Relaxed structures: Cmcm Hf3AlN(021) on I41/amd BaCu2O2(101)

2 cells of Hf3AlN(021) on 2 of BaCu2O2(101), with [100] along [1-1-1]; the film is strained by −1.5% and −3.6% in the plane and +1.9% along its normal. The learned potential PET-MAD placed the film on the substrate, for up to three pairs of terminations. DFT then relaxed up to 6 Å on each side of the interface, with the rest of the substrate held and the rest of the film rigid, and the same atoms of each slab alone.

The interface (12 Al, 16 Ba, 32 Cu, 36 Hf, 12 N and 32 O atoms), relaxed in r2SCAN+rVV10:
140
Lattice="2.8463 5.7651 0 -8.539 5.7651 0 0 0 48" pbc="T T F"
Ba -2.497 4.84 7.029
Ba -5.908 10.607 7.106
O -5.976 4.91 7.198
O -0.032 4.947 7.282
Cu -2.839 8.911 7.591
O -2.842 2.944 8.666
O -5.692 8.65 8.712
Cu -1.363 7.513 8.829
Cu -4.308 7.459 8.857
Cu -1.475 1.778 8.953
Cu -5.755 5.098 9.017
Cu -7.075 7.49 8.96
Cu 0.001 4.838 9.062
O -2.808 6.431 9.128
O -0.03 0.699 9.197
Ba -2.864 4.479 10.832
O -5.652 4.62 10.824
Ba -5.673 10.247 10.849
O 0.012 4.586 10.88
Cu -5.68 6.303 11.489
Cu 0.007 6.287 11.514
O -2.846 2.234 12.142
Ba 0 2.324 12.091
O -5.693 7.999 12.142
Ba -2.846 8.089 12.091
O 0 0.054 13.38
O -2.846 5.819 13.38
Cu -2.846 1.937 13.948
Cu -7.116 4.819 13.948
Cu -4.269 4.819 13.948
Cu -1.423 4.819 13.948
Cu 1.423 4.819 13.948
Cu -5.693 7.702 13.948
O 0 3.819 14.515
O -2.846 9.584 14.515
Ba 0 1.549 15.804
Ba -2.846 7.314 15.804
O -5.693 7.404 15.753
O 0 7.404 15.753
Cu -2.846 3.342 16.423
Cu -5.693 9.107 16.423
Ba -5.693 5.135 17.042
Ba 0 5.135 17.042
O -2.846 5.044 17.093
O -5.693 10.809 17.093
O 0 2.864 18.331
O -2.846 8.63 18.331
Cu -1.423 1.865 18.898
Cu -2.846 4.747 18.898
Cu -7.116 7.63 18.898
Cu -4.269 7.63 18.898
Cu -1.423 7.63 18.898
Cu -5.693 10.512 18.898
O -5.693 6.63 19.466
O 0 6.63 19.466
O -2.865 4.557 20.719
O -5.652 10.213 20.688
Ba -5.671 4.328 20.814
Ba -0.02 4.376 20.757
Cu -0.005 0.365 21.375
Cu -2.852 6.174 21.602
Ba -2.857 2.159 21.933
Ba -5.687 7.911 21.891
O -0.049 2.085 21.952
O -2.856 7.854 22.362
O -0.043 5.691 23.308
O -5.591 5.702 23.361
Cu 0.067 2.326 23.747
Cu 1.471 4.748 23.718
Cu -1.449 4.611 23.781
Cu -4.196 10.469 23.837
Cu -4.21 4.622 23.883
O -5.647 9.443 24.064
O -2.821 3.511 24.21
Cu -2.9 8.028 24.211
Ba -5.651 7.333 25.446
O 0.356 2.484 25.521
Ba -0.279 7.119 25.577
O -2.98 7.821 26.114
Hf 0.112 2.934 27.346
Cu -4.227 10.373 27.445
N -0.059 4.972 27.617
N -1.586 1.876 27.732
Hf -2.957 8.001 28.069
Hf 1.648 5.761 28.435
Hf -4.481 5.113 28.487
Al -5.724 8.915 28.637
Al -6.926 6.597 28.692
Hf -1.438 5.462 29.034
Hf -2.87 2.602 29.106
N -4.833 3.517 29.84
N -3.369 6.377 29.838
Hf -3.88 10.149 30.581
Hf -5.175 7.218 30.756
Al 0.293 6.412 31.042
Al -1.119 3.577 31.078
Hf 0.211 1.157 31.269
Hf 1.649 4.018 31.252
Hf -3.664 4.709 31.337
Hf -2.254 7.626 31.258
N -6.635 7.891 32.299
N -5.218 10.78 32.274
Hf -2.497 2.416 33.265
Hf -1.073 5.298 33.265
Hf -6.378 5.993 33.348
Hf -4.955 8.876 33.348
Al -5.038 3.591 33.538
Al -3.615 6.473 33.538
Hf 0.508 2.783 33.919
Hf 1.931 5.665 33.919
N -1.384 3.663 34.722
N 0.039 6.545 34.722
Hf -3.273 4.545 35.524
Hf -1.849 7.427 35.524
Al -7.687 6.62 35.902
Al -6.263 9.503 35.902
Hf -4.922 7.1 36.093
Hf -3.498 9.983 36.093
Hf -1.678 2.016 36.166
Hf -0.254 4.899 36.166
N -4.658 5.195 37.142
N -3.235 8.077 37.142
Hf 0.908 2.599 38.11
Hf 2.331 5.482 38.11
Hf -4.406 3.3 38.251
Al -1.654 3.782 38.326
Hf -2.982 6.182 38.251
Al -0.231 6.665 38.326
Hf -6.052 5.85 38.748
Hf -4.629 8.733 38.748
N -7.926 6.715 39.54
N -6.503 9.598 39.54
Hf -1.291 1.839 40.33
Hf 0.132 4.722 40.33
Al -5.746 3.937 40.874
Hf -2.925 4.367 40.877
Al -4.323 6.82 40.874
Hf -1.501 7.25 40.877
Hf -6.89 7.997 41.018
Hf -5.467 10.879 41.018

The slab of I41/amd BaCu2O2(101) alone (16 Ba, 32 Cu and 32 O atoms), relaxed in r2SCAN+rVV10:
80
Lattice="2.8463 5.7651 0 -8.539 5.7651 0 0 0 32" pbc="T T F"
Ba -2.497 4.84 6.619
Ba -5.908 10.607 6.696
O -5.976 4.91 6.788
O -0.032 4.947 6.872
Cu -2.839 8.911 7.181
O -2.842 2.944 8.256
O -5.692 8.65 8.302
Cu -4.308 7.459 8.447
Cu -1.363 7.513 8.419
Cu -1.475 1.778 8.543
Cu -5.755 5.098 8.607
Cu -7.075 7.49 8.55
Cu 0.001 4.838 8.652
O -2.808 6.431 8.718
O -0.03 0.699 8.787
Ba -2.864 4.479 10.422
O -5.652 4.62 10.414
Ba -5.673 10.247 10.439
O 0.012 4.586 10.47
Cu -5.68 6.303 11.079
Cu 0.007 6.287 11.104
O -2.846 2.234 11.732
Ba 0 2.324 11.681
O -5.693 7.999 11.732
Ba -2.846 8.089 11.681
O 0 0.054 12.97
O -2.846 5.819 12.97
Cu -2.846 1.937 13.538
Cu -7.116 4.819 13.538
Cu -4.269 4.819 13.538
Cu -1.423 4.819 13.538
Cu 1.423 4.819 13.538
Cu -5.693 7.702 13.538
O 0 3.819 14.105
O -2.846 9.584 14.105
O -5.693 7.404 15.343
O 0 7.404 15.343
Ba 0 1.549 15.394
Ba -2.846 7.314 15.394
Cu -2.846 3.342 16.013
Cu -5.693 9.107 16.013
Ba -5.693 5.135 16.632
Ba 0 5.135 16.632
O -2.846 5.044 16.683
O -5.693 10.809 16.683
O 0 2.864 17.921
O -2.846 8.63 17.921
Cu -1.423 1.865 18.488
Cu -2.846 4.747 18.488
Cu -7.116 7.63 18.488
Cu -4.269 7.63 18.488
Cu -1.423 7.63 18.488
Cu -5.693 10.512 18.488
O -5.693 6.63 19.056
O 0 6.63 19.056
O -2.864 4.449 20.281
O -5.68 10.254 20.287
Ba -5.692 4.351 20.364
Ba 0.003 4.368 20.358
Cu 0.009 0.422 20.941
Cu -2.842 6.143 20.932
O 0.017 2.119 21.58
Ba -2.856 2.205 21.598
O -2.82 7.817 21.604
Ba -5.674 7.985 21.559
O -5.701 5.995 23.234
O 0.013 6.038 23.316
Cu 0.043 1.886 23.398
Cu -2.901 7.327 23.405
Cu -7.164 4.942 23.528
Cu 1.444 4.927 23.485
Cu -1.468 4.999 23.526
Cu -4.229 4.971 23.573
O -5.707 9.543 23.7
O -2.836 3.818 23.77
Cu -2.824 9.268 24.761
O 0.038 1.789 25.192
O -3.101 7.532 25.235
Ba -2.447 1.878 25.341
Ba -5.893 7.629 25.346

The strained slab of Cmcm Hf3AlN(021) alone (12 Al, 36 Hf and 12 N atoms), relaxed in r2SCAN+rVV10:
60
Lattice="2.8463 5.7651 0 -8.539 5.7651 0 0 0 26.88" pbc="T T F"
N -1.432 1.933 6.817
N -0.009 4.816 6.817
Hf 0.216 2.909 7.415
Hf 1.638 5.792 7.415
Hf -4.396 5.09 7.551
Hf -2.972 7.973 7.551
Al -6.915 6.216 7.687
Al -5.492 9.101 7.687
Hf -2.865 2.587 8.07
Hf -1.442 5.47 8.07
N -4.777 3.483 8.964
N -3.354 6.366 8.964
Hf -5.22 7.226 9.789
Hf -3.797 10.108 9.789
Al -1.09 3.54 10.101
Al 0.334 6.422 10.101
Hf 0.265 1.127 10.306
Hf 1.689 4.01 10.306
Hf -3.645 4.708 10.41
Hf -2.222 7.59 10.41
N -6.612 7.881 11.376
N -5.189 10.764 11.376
Hf -2.459 2.397 12.346
Hf -1.036 5.279 12.346
Hf -6.34 5.974 12.428
Hf -4.917 8.857 12.428
Al -5 3.571 12.619
Al -3.577 6.454 12.619
Hf 0.546 2.763 13
Hf 1.969 5.646 13
N -1.346 3.643 13.803
N 0.077 6.526 13.803
Hf -3.235 4.526 14.604
Hf -1.812 7.408 14.604
Al -7.649 6.601 14.982
Al -6.226 9.483 14.982
Hf -1.64 1.997 15.246
Hf -0.216 4.88 15.246
Hf -4.884 7.081 15.174
Hf -3.46 9.963 15.174
N -4.62 5.175 16.222
N -3.197 8.058 16.222
Hf 0.946 2.58 17.19
Hf 2.369 5.463 17.19
Hf -4.368 3.281 17.331
Hf -2.945 6.163 17.331
Al -1.616 3.763 17.406
Al -0.193 6.646 17.406
Hf -6.014 5.831 17.828
Hf -4.591 8.713 17.828
N -7.889 6.696 18.62
N -6.465 9.579 18.62
Hf -1.253 1.82 19.41
Hf 0.17 4.702 19.41
Al -5.708 3.918 19.954
Hf -2.887 4.348 19.957
Al -4.285 6.801 19.954
Hf -1.463 7.23 19.957
Hf -6.852 7.977 20.099
Hf -5.429 10.86 20.099

The interface (12 Al, 16 Ba, 32 Cu, 36 Hf, 12 N and 32 O atoms), relaxed in r2SCAN+rVV10:
140
Lattice="2.8463 5.7651 0 -8.539 5.7651 0 0 0 48" pbc="T T F"
Ba -2.497 4.84 6.77
Ba -5.908 10.607 6.846
O -5.976 4.91 6.939
O -0.032 4.947 7.023
Cu -2.839 8.911 7.332
O -2.842 2.944 8.407
O -5.692 8.65 8.452
Cu -4.308 7.459 8.598
Cu -1.363 7.513 8.569
Cu -1.475 1.778 8.693
Cu -7.075 7.49 8.701
Cu 0.001 4.838 8.803
Cu -5.755 5.098 8.758
O -0.03 0.699 8.938
O -2.808 6.431 8.869
Ba -2.864 4.479 10.573
O -5.652 4.62 10.565
O 0.012 4.586 10.62
Ba -5.673 10.247 10.589
Cu -5.68 6.303 11.23
Cu 0.007 6.287 11.254
Ba 0 2.324 11.832
Ba -2.846 8.089 11.832
O -2.846 2.234 11.883
O -5.693 7.999 11.883
O 0 0.054 13.121
O -2.846 5.819 13.121
Cu -2.846 1.937 13.688
Cu -7.116 4.819 13.688
Cu -4.269 4.819 13.688
Cu -1.423 4.819 13.688
Cu 1.423 4.819 13.688
Cu -5.693 7.702 13.688
O 0 3.819 14.256
O -2.846 9.584 14.256
Ba 0 1.549 15.545
Ba -2.846 7.314 15.545
O -5.693 7.404 15.494
O 0 7.404 15.494
Cu -2.846 3.342 16.164
Cu -5.693 9.107 16.164
O -2.846 5.044 16.834
Ba -5.693 5.135 16.782
Ba 0 5.135 16.782
O -5.693 10.809 16.834
O 0 2.864 18.071
O -2.846 8.63 18.071
Cu -1.423 1.865 18.639
Cu -2.846 4.747 18.639
Cu -7.116 7.63 18.639
Cu -4.269 7.63 18.639
Cu -1.423 7.63 18.639
Cu -5.693 10.512 18.639
O -5.693 6.63 19.207
O 0 6.63 19.207
O -2.847 4.537 20.444
O -5.699 10.277 20.449
Ba -5.713 4.344 20.533
Ba 0.015 4.362 20.546
Cu 0.001 0.417 21.198
Cu -2.841 6.175 21.258
Ba -2.841 2.19 21.618
Ba -5.688 7.928 21.669
O 0.016 2.101 21.91
O -2.834 7.855 21.989
O -5.815 5.662 23.05
O 0.106 5.824 23.141
Cu -4.287 4.753 23.464
Cu -1.396 4.862 23.504
Cu 0.059 2.08 23.74
O -2.809 3.771 23.733
Cu 1.448 4.7 23.653
Cu -4.321 10.342 23.665
Cu -2.88 7.79 23.826
O -5.764 9.276 23.942
Ba 0.054 7.536 25.185
Ba -5.654 7.083 25.255
O 0.104 1.972 25.574
O -2.987 7.626 25.683
Cu -3.493 9.529 26.45
Al -2.564 7.264 27.422
Hf 0.224 2.223 27.505
Al -4.115 4.335 27.678
Hf 1.808 5.099 27.675
Hf -1.259 4.809 28.439
Hf -6.645 5.451 28.42
Hf -2.722 1.909 28.55
Hf -5.209 8.399 28.461
N -0.93 2.857 29.389
N 0.523 5.694 29.388
Hf -3.801 5.976 30.12
Hf -2.421 8.851 30.192
Hf -0.612 0.926 30.405
Hf 0.8 3.769 30.392
Al -6.383 7.138 30.62
Al -4.995 10.038 30.638
Hf -2.26 3.475 31.086
Hf -0.821 6.333 31.095
N -4.162 4.343 31.695
N -2.732 7.211 31.697
Hf -6.036 5.202 32.547
Hf -4.611 8.086 32.548
Al -1.907 1.527 33.004
Al -0.486 4.401 33.005
Hf 0.829 2.009 33.14
Hf 2.252 4.892 33.14
Hf -3.054 5.581 33.225
Hf -1.63 8.464 33.225
N -7.449 5.871 34.197
N -6.026 8.753 34.197
Hf -1.88 3.272 35.169
Hf -0.457 6.155 35.169
Hf -5.762 6.85 35.251
Hf -4.338 9.732 35.251
Al -4.422 4.447 35.442
Al -2.998 7.33 35.442
Hf -0.299 0.756 35.823
Hf 1.124 3.639 35.823
N -2.175 1.618 36.641
N -0.752 4.501 36.641
Hf -2.646 5.384 37.368
Hf -1.223 8.266 37.368
Al -7.065 7.49 37.826
Al -5.642 10.372 37.826
Hf -5.723 5.065 38.011
Hf -4.3 7.947 38.011
Hf -1.092 2.865 38.099
Hf 0.331 5.747 38.099
N -3.987 6.011 38.988
N -2.564 8.894 38.988
Hf -3.686 4.08 39.996
Hf -2.263 6.963 39.996
Hf 0.253 0.571 40.217
Hf 1.676 3.453 40.217
Al -2.374 1.649 40.436
Al -0.951 4.531 40.436
Hf -5.24 6.625 40.744
Hf -3.816 9.508 40.744
N -6.979 7.486 41.243
N -5.556 10.368 41.243

The strained slab of Cmcm Hf3AlN(021) alone (12 Al, 36 Hf and 12 N atoms), relaxed in r2SCAN+rVV10:
60
Lattice="2.8463 5.7651 0 -8.539 5.7651 0 0 0 26.88" pbc="T T F"
Hf 0.547 2.113 6.697
Hf 1.97 4.995 6.696
Al -3.809 4.239 6.922
Al -2.386 7.121 6.922
Hf -2.47 1.801 7.275
Hf -1.047 4.684 7.274
Hf -6.491 5.354 7.329
Hf -5.067 8.237 7.329
N -0.794 2.77 8.302
N 0.629 5.652 8.302
Hf -3.837 5.974 9.177
Hf -2.414 8.856 9.177
Hf -0.581 0.881 9.399
Hf 0.842 3.764 9.4
Al -6.39 7.114 9.489
Al -4.967 9.997 9.489
Hf -2.235 3.448 9.894
Hf -0.812 6.331 9.894
N -4.135 4.32 10.656
N -2.712 7.203 10.656
Hf -6.043 5.194 11.469
Hf -4.62 8.076 11.469
Al -1.913 1.517 11.893
Al -0.49 4.4 11.893
Hf 0.847 1.99 12.061
Hf 2.27 4.873 12.061
Hf -3.035 5.562 12.146
Hf -1.612 8.445 12.146
N -7.431 5.851 13.118
N -6.007 8.734 13.118
Hf -1.862 3.253 14.09
Hf -0.438 6.136 14.09
Hf -5.743 6.831 14.172
Hf -4.32 9.713 14.172
Al -4.403 4.428 14.363
Al -2.98 7.311 14.363
Hf -0.28 0.737 14.744
Hf 1.143 3.62 14.744
N -2.157 1.599 15.562
N -0.734 4.482 15.562
Hf -2.628 5.365 16.289
Hf -1.205 8.247 16.289
Al -7.046 7.471 16.747
Al -5.623 10.353 16.747
Hf -5.705 5.046 16.932
Hf -4.282 7.928 16.932
Hf -1.074 2.846 17.02
Hf 0.349 5.728 17.02
N -3.969 5.992 17.909
N -2.546 8.875 17.909
Hf -3.668 4.061 18.916
Hf -2.245 6.943 18.916
Hf 0.271 0.552 19.138
Hf 1.694 3.434 19.138
Al -2.356 1.63 19.357
Al -0.932 4.512 19.357
Hf -5.221 6.606 19.665
Hf -3.798 9.489 19.665
N -6.961 7.467 20.164
N -5.537 10.349 20.164

The interface (12 Al, 16 Ba, 32 Cu, 36 Hf, 12 N and 32 O atoms), relaxed in r2SCAN+rVV10:
140
Lattice="2.8463 5.7651 0 -8.539 5.7651 0 0 0 48" pbc="T T F"
Ba -2.497 4.84 6.96
Ba -5.908 10.607 7.037
O -5.976 4.91 7.129
O -0.032 4.947 7.213
Cu -2.839 8.911 7.522
O -2.842 2.944 8.597
O -5.692 8.65 8.643
Cu -4.308 7.459 8.788
Cu -1.363 7.513 8.759
Cu -1.475 1.778 8.883
Cu -5.755 5.098 8.948
Cu -7.075 7.49 8.891
Cu 0.001 4.838 8.993
O -0.03 0.699 9.128
O -2.808 6.431 9.059
Ba -2.864 4.479 10.763
O -5.652 4.62 10.755
O 0.012 4.586 10.811
Ba -5.673 10.247 10.78
Cu -5.68 6.303 11.42
Cu 0.007 6.287 11.444
Ba 0 2.324 12.022
Ba -2.846 8.089 12.022
O -2.846 2.234 12.073
O -5.693 7.999 12.073
O 0 0.054 13.311
O -2.846 5.819 13.311
Cu -2.846 1.937 13.879
Cu -7.116 4.819 13.879
Cu -4.269 4.819 13.879
Cu -1.423 4.819 13.879
Cu 1.423 4.819 13.879
Cu -5.693 7.702 13.879
O 0 3.819 14.446
O -2.846 9.584 14.446
Ba 0 1.549 15.735
Ba -2.846 7.314 15.735
O -5.693 7.404 15.684
O 0 7.404 15.684
Cu -2.846 3.342 16.354
Cu -5.693 9.107 16.354
O -2.846 5.044 17.024
Ba -5.693 5.135 16.973
Ba 0 5.135 16.973
O -5.693 10.809 17.024
O 0 2.864 18.261
O -2.846 8.63 18.261
Cu -1.423 1.865 18.829
Cu -2.846 4.747 18.829
Cu -7.116 7.63 18.829
Cu -4.269 7.63 18.829
Cu -1.423 7.63 18.829
Cu -5.693 10.512 18.829
O -5.693 6.63 19.397
O 0 6.63 19.397
O -2.777 4.454 20.618
O -5.756 10.295 20.642
Ba -5.696 4.388 20.663
Ba 0.009 4.32 20.753
Cu -2.811 6.152 21.279
Cu 0.007 0.341 21.578
O -2.832 7.883 21.81
Ba -2.748 2.136 21.855
Ba -5.748 7.973 21.892
O 0.064 1.956 22.446
O -5.701 5.682 23.169
Cu -4.18 4.737 23.526
O 0.118 5.98 23.583
Cu -2.807 8.206 23.592
Cu -1.336 4.928 23.76
Cu -4.31 10.477 23.769
O -2.7 3.778 23.886
Cu 1.502 4.853 23.959
Cu 0.165 1.408 24.246
O -5.728 9.386 24.175
Ba -5.161 7.134 25.36
O -2.816 8.265 25.404
Ba -0.269 7.714 25.541
O 0.429 1.154 26.135
Cu -3.339 9.592 26.652
Hf 2.55 5.485 27.546
Hf 0.855 2.433 27.73
N -0.946 3.368 27.662
N 0.661 6.23 27.678
Al -4.71 3.328 28.528
Al -3.302 6.251 28.45
Hf -0.657 5.066 28.719
Hf -6.039 5.746 28.845
Hf -4.671 8.659 28.809
Hf -2.062 2.154 28.854
N -6.459 7.73 29.676
N -5.055 10.626 29.656
Hf 0.354 1.008 30.663
Hf 1.781 3.901 30.661
Hf -3.524 4.585 30.746
Hf -2.105 7.451 30.735
Al -0.947 3.438 31.12
Al 0.445 6.275 31.129
Hf -5.119 7.117 31.431
Hf -3.699 9.982 31.425
N -4.655 3.347 32.197
N -3.227 6.231 32.201
Hf -2.768 2.478 33.017
Hf -1.345 5.36 33.017
Al -6.893 6.168 33.395
Al -5.47 9.05 33.395
Hf 0.304 2.805 33.587
Hf 1.727 5.688 33.587
Hf -4.353 4.998 33.671
Hf -2.93 7.881 33.671
N -1.381 1.826 34.644
N 0.043 4.709 34.644
Hf -5.527 7.307 35.615
Hf -4.103 10.19 35.615
Hf -1.645 3.73 35.698
Hf -0.222 6.612 35.698
Al -4.408 3.25 35.888
Al -2.985 6.132 35.888
Hf -0.001 1.173 36.286
Hf 1.422 4.056 36.286
N -6.642 6.069 37.088
N -5.219 8.951 37.088
Hf -4.755 5.194 37.883
Hf -3.332 8.077 37.883
Al -0.36 3.103 38.245
Al 1.063 5.985 38.245
Hf -3.106 2.634 38.365
Hf -1.683 5.517 38.365
Hf -6.334 7.716 38.555
Hf -4.911 10.598 38.555
N -3.316 4.519 39.437
N -1.893 7.401 39.437
Hf -0.446 1.345 40.432
Hf 0.977 4.227 40.432
Hf -4.985 3.54 40.541
Hf -3.562 6.423 40.541
Al -6.353 5.985 40.868
Al -4.93 8.867 40.868
Hf -1.963 3.862 41.053
Hf -0.54 6.745 41.053

The strained slab of Cmcm Hf3AlN(021) alone (12 Al, 36 Hf and 12 N atoms), relaxed in r2SCAN+rVV10:
60
Lattice="2.8463 5.7651 0 -8.539 5.7651 0 0 0 26.88" pbc="T T F"
N -0.941 3.437 6.742
N 0.482 6.32 6.742
Hf 0.81 2.589 7.235
Hf 2.233 5.471 7.235
Al -4.908 3.413 7.526
Al -3.484 6.297 7.526
Hf -2.255 2.287 7.773
Hf -0.832 5.17 7.773
Hf -6.187 5.82 7.969
Hf -4.764 8.703 7.969
N -6.483 7.75 8.945
N -5.06 10.632 8.945
Hf -3.576 4.603 9.812
Hf -2.153 7.485 9.812
Hf 0.328 1.034 9.953
Hf 1.751 3.916 9.953
Al -1.003 3.447 10.146
Al 0.42 6.33 10.146
Hf -5.13 7.113 10.578
Hf -3.707 9.996 10.578
N -4.646 3.346 11.3
N -3.222 6.229 11.3
Hf -2.774 2.485 12.132
Hf -1.351 5.367 12.132
Al -6.899 6.175 12.51
Al -5.476 9.057 12.51
Hf 0.298 2.812 12.701
Hf 1.721 5.694 12.701
Hf -4.359 5.005 12.786
Hf -2.936 7.888 12.786
N -1.387 1.833 13.758
N 0.036 4.716 13.758
Hf -5.533 7.314 14.73
Hf -4.11 10.197 14.73
Hf -1.651 3.737 14.812
Hf -0.228 6.619 14.812
Al -4.414 3.257 15.003
Al -2.991 6.139 15.003
Hf -0.007 1.18 15.4
Hf 1.416 4.063 15.4
N -6.649 6.076 16.203
N -5.226 8.958 16.203
Hf -4.762 5.201 16.998
Hf -3.338 8.084 16.998
Al -0.366 3.11 17.36
Al 1.057 5.992 17.36
Hf -3.112 2.641 17.48
Hf -1.689 5.524 17.48
Hf -6.34 7.723 17.669
Hf -4.917 10.605 17.669
N -3.322 4.525 18.552
N -1.899 7.408 18.552
Hf -0.453 1.352 19.546
Hf 0.97 4.234 19.546
Hf -4.991 3.547 19.656
Hf -3.568 6.43 19.656
Al -6.359 5.992 19.983
Al -4.936 8.874 19.983
Hf -1.969 3.869 20.168
Hf -0.546 6.752 20.168
